Relaxed point defects in Ir3Si5 (P21/c)

Each is one defect in a periodic cell, named by the atoms that it adds and removes. Nearby atoms may have rearranged, and its site needn't be the most stable one. Unless it was free, the lattice is the bulk crystal's, which may come from another functional.

V in place of one Ir atom (Ir95Si160V, charge -4), relaxed in r2SCAN:
256
Lattice="-11.5866 0 10.348 14.1206 0 10.3457 1.267 14.2235 10.3469" pbc="T T T"
Ir -1.699 0.599 2.346
Si 1.27 3.158 3.17
Si 2.577 0.817 3.458
Si -1.764 2.257 4.469
Ir 2.316 2.334 5.233
Si -4.628 0.137 5.964
Si 1.799 0.147 5.961
Si 3.656 5.004 6.109
Ir -0.335 1.324 6.249
Ir 6.086 1.33 6.244
Ir -0.411 5.685 6.353
Si 0.642 3.526 6.657
Si -2.606 1.552 6.95
Si 3.814 1.556 6.952
Ir 2.155 6.493 7.542
Ir -3.584 3.588 7.817
Ir 2.842 3.591 7.822
Si -5.767 0.162 8.223
Si 0.661 0.166 8.228
Si 7.087 0.174 8.223
Si -1.285 3.997 8.332
Si 5.137 3.992 8.335
Si 0.003 6.306 8.64
Si 1.29 8.666 8.564
Ir -5.999 2.353 8.963
Ir 0.429 2.359 8.977
Ir 6.856 2.364 8.971
Si -3.711 1.609 9.217
Si 2.714 1.609 9.223
Si 9.145 1.613 9.22
Ir -0.978 8.44 9.285
Si 1.421 12.097 9.404
Si -4.33 4.88 9.632
Si 2.082 4.874 9.64
Si 8.512 4.863 9.644
Si -3.114 7.26 9.552
Si 3.308 7.257 9.561
Si -7.375 0.887 10.256
Si -0.947 0.882 10.26
Si 5.478 0.891 10.259
Si 11.909 0.895 10.259
Ir 2.795 9.444 10.292
Ir -6.666 4.761 10.405
Ir -0.268 4.769 10.412
Ir 6.146 4.768 10.406
Si -0.778 6.961 11.134
Si 5.646 6.958 11.138
Si 0.443 9.347 11.054
Si -5.331 2.13 11.286
Si 1.098 2.126 11.293
Si 7.528 2.126 11.294
Ir -2.914 5.783 11.416
Ir 3.504 5.781 11.42
Ir 9.907 5.753 11.414
Ir -9.41 1.395 11.491
Ir -2.99 1.4 11.498
Ir 3.438 1.403 11.501
Ir 9.862 1.391 11.494
Si -0.193 12.61 11.475
Ir 2.094 11.856 11.724
Si -8.379 3.591 11.829
Si -1.939 3.58 11.835
Si 4.481 3.58 11.838
Si 10.914 3.585 11.844
Si 7.657 5.547 12.126
Si -5.187 5.557 12.124
Si 1.235 5.556 12.126
Si -3.908 7.914 12.05
Si 2.52 7.915 12.06
Si 8.973 7.891 12.076
Si -2.61 10.231 12.349
Si 3.814 10.231 12.355
Si 1.863 14.054 12.464
Ir -6.853 0.614 12.7
Ir -0.426 0.63 12.7
Ir 5.997 0.608 12.7
Ir -0.314 10.627 12.873
Ir 6.107 10.63 12.879
Ir -6.167 3.521 12.999
Ir 0.259 3.525 12.998
Ir 6.672 3.514 12.996
Ir 13.099 3.51 12.996
Ir -6.05 7.719 13.161
Ir 0.371 7.722 13.168
Ir 6.785 7.722 13.167
Si -8.368 6.948 13.377
Si -1.922 6.935 13.397
Si 4.501 6.936 13.402
Si 11.023 6.949 13.385
Si -3.872 3.123 13.519
Si 2.555 3.12 13.523
Si 8.981 3.136 13.522
Si -1.293 12.666 13.743
Si 5.132 12.67 13.745
Si -2.573 0.799 13.813
Si 3.849 0.794 13.817
Si 10.28 0.804 13.811
Si -4.544 10.686 14.03
Si 1.883 10.697 14.038
Si 8.314 10.689 14.038
Ir -2.149 4.746 14.149
Ir 4.272 4.745 14.149
Ir 10.681 4.741 14.148
Ir -8.581 4.751 14.147
Si 13.002 5.586 14.344
Si -6.306 5.51 14.393
Si 0.139 5.501 14.402
Si 6.563 5.497 14.396
Ir -3.498 8.507 14.369
Ir 2.925 8.513 14.376
Ir 9.325 8.509 14.381
Ir 2.862 12.9 14.446
Ir -3.565 12.885 14.455
Si -7.578 9.238 14.582
Si -1.162 9.232 14.572
Si 5.268 9.231 14.585
Si 0.722 14.084 14.73
Si 7.151 14.078 14.733
Si -6.926 2.24 14.815
Si -0.496 2.233 14.813
Si 5.93 2.229 14.818
Si -10.015 6.232 15.394
Si -3.53 6.218 15.437
Si 2.898 6.221 15.439
Si 9.337 6.228 15.418
Ir -6.218 11.879 15.46
Ir 0.213 11.895 15.456
Ir 6.633 11.891 15.463
Ir -2.849 2.332 15.579
Ir 3.579 2.333 15.584
Ir 10.004 2.318 15.589
Si -5.54 8 15.606
Si 0.888 8.003 15.614
Si 7.319 7.999 15.616
Si 13.7 7.998 15.564
Si -2.134 11.978 16.232
Si 4.28 11.987 16.229
Si 10.725 11.965 16.22
Si -3.358 0.144 16.313
Si 3.063 0.141 16.309
Si 11.384 4.983 16.439
Si -1.473 4.994 16.472
Si 4.945 4.99 16.469
Ir 0.928 1.331 16.586
Ir 7.351 1.317 16.591
Si -9.199 8.72 16.646
Si 10.102 8.73 16.625
Ir -5.57 5.708 16.669
Ir 0.862 5.715 16.675
Ir 7.287 5.703 16.671
Si -2.777 8.714 16.65
Si 3.644 8.72 16.664
Ir -6.896 9.473 16.911
Ir -0.504 9.479 16.87
Ir 5.937 9.477 16.897
Ir 12.366 9.497 16.926
Si -4.519 3.531 17.008
Si 1.903 3.531 17.021
Si 8.337 3.525 17.005
Si -6.492 13.411 17.23
Si -0.055 13.414 17.233
Si 6.364 13.418 17.231
Si -1.339 1.558 17.299
Si 5.082 1.556 17.304
Si -5.186 11.095 17.526
Si 1.225 11.086 17.528
Si 7.661 11.095 17.528
Si -7.143 7.283 17.647
Si 12.151 7.292 17.629
Si -0.706 7.295 17.662
Si 5.716 7.284 17.652
Ir -3.006 6.495 17.876
Ir 3.425 6.502 17.87
Ir 9.855 6.496 17.874
Ir 3.526 10.702 18.044
Ir -9.312 10.702 18.057
Ir -2.893 10.696 18.052
Ir 9.957 10.709 18.053
Ir -2.324 3.59 18.162
Ir 4.105 3.594 18.17
Ir -2.207 13.599 18.343
Ir 4.219 13.609 18.346
Ir 10.647 13.613 18.344
Si 1.924 0.172 18.569
Si -0.026 3.999 18.713
Si 6.404 3.992 18.696
Si -3.858 8.656 18.936
Si 8.994 8.663 18.902
Si -5.151 6.303 18.988
Si 1.278 6.308 19.01
Si 7.71 6.302 18.985
Si 2.548 8.673 18.965
Si -7.116 10.634 19.212
Si -0.674 10.619 19.22
Si 5.735 10.639 19.212
Si 12.166 10.643 19.2
Ir 1.7 2.356 19.316
Ir -6.073 12.815 19.548
Ir 0.357 12.818 19.548
Ir 6.784 12.827 19.543
Ir 13.205 12.825 19.546
Si 3.98 1.612 19.569
Ir -6.136 8.434 19.633
Ir 0.275 8.415 19.631
Ir 6.729 8.437 19.617
Si -3.73 12.087 19.757
Si 2.695 12.068 19.772
Si 9.121 12.1 19.753
Si -1.837 7.245 19.931
Si 4.568 7.278 19.914
Si 3.337 4.882 20.011
Ir -2.362 9.443 20.65
Ir 10.491 9.449 20.633
Ir 4.087 9.481 20.623
Ir 0.992 4.765 20.751
Si -8.115 13.33 20.785
Si -1.682 13.32 20.786
Si 4.744 13.328 20.789
Si 11.169 13.332 20.785
Si -4.705 9.333 21.417
Si 8.135 9.34 21.393
Si 6.906 6.951 21.473
Si 1.701 9.23 21.498
Si 2.362 2.152 21.641
Si 0.525 6.974 21.578
Ir 4.787 5.785 21.738
Si -5.347 12.607 21.825
Si 1.083 12.601 21.828
Si 7.501 12.603 21.821
Ir -3.065 11.855 22.076
Ir 3.382 11.866 22.081
Ir 9.794 11.857 22.072
Si 3.73 7.912 22.398
Si 2.464 5.656 22.529
Si -1.336 10.214 22.727
Si 5.079 10.197 22.712
Si -3.293 14.047 22.82
Si 3.13 14.049 22.821
Si 9.56 14.047 22.821
Ir 7.392 10.625 23.214
Ir 0.948 10.672 23.236
V 1.667 7.757 23.522
Si 6.39 12.646 24.08
Si -0.028 12.672 24.092
Si 3.117 10.646 24.368
Ir 4.235 8.523 24.737
Ir -2.303 12.898 24.806
Ir 4.13 12.887 24.802
Si 0.153 9.147 24.888
Si 1.992 14.076 25.079
Si 8.414 14.066 25.08
Ir 1.484 11.896 25.815
Si 5.548 11.975 26.572
Si 1.209 13.419 27.578
Si 2.513 11.099 27.86
Ir 5.486 13.604 28.691
